Relaxed crystal structures

Rb2Pd3S4 (Fddd), relaxed in r2SCAN+rVV10:
{"group": "Fddd", "origin": 2, "cell": {"a": 6.125, "b": 10.71, "c": 26.383}, "sites": [["Rb", "16g", 0.125, 0.125, 0.546], ["Pd", "8a", 0.125, 0.125, 0.125], ["Pd", "16g", 0.125, 0.125, 0.3745], ["S", "32h", 0.1218, 0.2911, 0.0665]]}

Cs2Hg3S4 (Ibam), relaxed in r2SCAN+rVV10:
{"group": "Ibam", "cell": {"a": 6.249, "b": 11.637, "c": 14.374}, "sites": [["Cs", "8j", 0.2403, 0.1202, 0], ["Hg", "4b", 0.5, 0, 0.25], ["Hg", "8g", 0, 0.1567, 0.25], ["S", "16k", 0.2217, 0.3675, 0.1412]]}

Tl2Hg3S4 (Ibam), relaxed in r2SCAN+rVV10:
{"group": "Ibam", "cell": {"a": 6.164, "b": 10.917, "c": 13.78}, "sites": [["Tl", "8j", 0.2182, 0.1188, 0], ["Hg", "4b", 0.5, 0, 0.25], ["Hg", "8g", 0, 0.1571, 0.25], ["S", "16k", 0.2284, 0.3685, 0.1309]]}

Tl2Hg3S4 (C2/c), relaxed in r2SCAN+rVV10:
{"group": "I2/a", "cell": {"a": 13.853, "b": 10.516, "c": 6.532, "beta": 100.07}, "sites": [["Tl", "8f", 0.0003, 0.1166, 0.2307], ["Hg", "4e", 0.25, 0.5001, 0], ["Hg", "4e", 0.25, 0.1541, 0], ["Hg", "4e", 0.25, 0.8405, 0], ["S", "8f", 0.134, 0.3707, 0.1889], ["S", "8f", 0.1336, 0.6359, 0.7248]]}

Hg3Au2S4 (Pban), relaxed in r2SCAN+rVV10:
{"group": "Pban", "origin": 1, "cell": {"a": 6.735, "b": 11.679, "c": 5.772}, "sites": [["Au", "4h", 0.2397, 0, 0.5], ["Hg", "2b", 0.5, 0, 0], ["Hg", "4i", 0, 0.1454, 0], ["S", "8m", 0.2161, 0.3543, 0.238]]}

Ag2Hg3S4 (Pban), relaxed in r2SCAN+rVV10:
{"group": "Pban", "origin": 1, "cell": {"a": 6.536, "b": 11.512, "c": 6.081}, "sites": [["Ag", "4h", 0.2269, 0, 0.5], ["Hg", "2b", 0.5, 0, 0], ["Hg", "4i", 0, 0.1486, 0], ["S", "8m", 0.2135, 0.3545, 0.2352]]}

Hg3Au2S4 (P-1), relaxed in r2SCAN+rVV10:
{"group": "P-1", "cell": {"a": 7.006, "b": 9.089, "c": 8.206, "alpha": 105.5, "beta": 111.46, "gamma": 89.56}, "sites": [["Hg", "1a", 0, 0, 0], ["Hg", "1e", 0.5, 0.5, 0], ["Hg", "2i", 0.3308, 0.8235, 0.2935], ["Hg", "2i", 0.8229, 0.8254, 0.2708], ["Au", "2i", 0.3305, 0.3242, 0.2805], ["Au", "2i", 0.8325, 0.3267, 0.288], ["S", "2i", 0.0877, 0.1655, 0.2976], ["S", "2i", 0.5875, 0.4939, 0.3038], ["S", "2i", 0.0628, 0.6466, 0.2532], ["S", "2i", 0.5726, 0.9968, 0.2817]]}

Hg3Au2S4 (C222), relaxed in r2SCAN+rVV10:
{"group": "C222", "cell": {"a": 5.702, "b": 6.488, "c": 11.996}, "sites": [["Au", "4h", 0, 0.2175, 0.5], ["Hg", "2a", 0, 0, 0], ["Hg", "4j", 0, 0.5, 0.2317], ["S", "4k", 0.25, 0.25, 0.1166], ["S", "4k", 0.25, 0.25, 0.6526]]}

Hg3Au2S4 (Ccce), relaxed in r2SCAN+rVV10:
{"group": "Ccce", "origin": 1, "cell": {"a": 11.867, "b": 11.268, "c": 6.753}, "sites": [["Au", "8d", 0, 0.25, 0.25], ["Hg", "4a", 0, 0, 0], ["Hg", "8e", 0.3552, 0, 0], ["S", "16i", 0.1467, 0.1189, 0.2116]]}

Tl2Hg3S4 (C2/c), relaxed in PBEsol:
{"group": "C2/c", "cell": {"a": 11.509, "b": 6.687, "c": 13.224, "beta": 117.26}, "sites": [["Tl", "8f", 0.376, 0.6716, 0.4481], ["Hg", "4e", 0, 0.6262, 0.25], ["Hg", "8f", 0.1584, 0.1365, 0.3489], ["S", "8f", 0.1751, 0.8607, 0.2446], ["S", "8f", 0.0898, 0.4011, 0.4269]]}

Tl2Hg3S4 (P3m1), relaxed in PBEsol:
{"group": "P3m1", "cell": {"a": 4.146, "c": 15.969}, "sites": [["Tl", "1a", 0, 0, 0], ["S", "1b", "1/3", "2/3", 0.082], ["Hg", "1b", "1/3", "2/3", 0.238], ["S", "1c", "2/3", "1/3", 0.2956], ["Hg", "1c", "2/3", "1/3", 0.4519], ["S", "1a", 0, 0, 0.5094], ["Hg", "1a", 0, 0, 0.6648], ["S", "1b", "1/3", "2/3", 0.732], ["Tl", "1c", "2/3", "1/3", 0.8509]]}

Tl2Hg3S4 (R3m), relaxed in PBEsol:
{"group": "R3m", "cell": {"a": 4.112, "c": 48.902}, "sites": [["Tl", "3a", 0, 0, 0], ["S", "3a", 0, 0, 0.6944], ["Hg", "3a", 0, 0, 0.7451], ["S", "3a", 0, 0, 0.4312], ["Hg", "3a", 0, 0, 0.4821], ["S", "3a", 0, 0, 0.1682], ["Hg", "3a", 0, 0, 0.2189], ["S", "3a", 0, 0, 0.908], ["Tl", "3a", 0, 0, 0.6151]]}

Tl2Hg3S4 (P3m1), relaxed in r2SCAN+rVV10:
{"group": "P3m1", "cell": {"a": 4.144, "c": 16.182}, "sites": [["Tl", "1a", 0, 0, 0], ["S", "1b", "1/3", "2/3", 0.0827], ["Hg", "1b", "1/3", "2/3", 0.2365], ["S", "1c", "2/3", "1/3", 0.2956], ["Hg", "1c", "2/3", "1/3", 0.4496], ["S", "1a", 0, 0, 0.5087], ["Hg", "1a", 0, 0, 0.6619], ["S", "1b", "1/3", "2/3", 0.7303], ["Tl", "1c", "2/3", "1/3", 0.8499]]}

Tl2Hg3S4 (C2), relaxed in r2SCAN+rVV10:
{"group": "C2", "cell": {"a": 7.206, "b": 4.208, "c": 15.457, "beta": 89.24}, "sites": [["Tl", "4c", 0.3225, 0.716, 0.4163], ["Hg", "2a", 0, -0.0478, 0], ["Hg", "4c", 0.1262, 0.3657, 0.2045], ["S", "4c", 0.245, 0.9929, 0.1021], ["S", "4c", 0.993, 0.6945, 0.314]]}
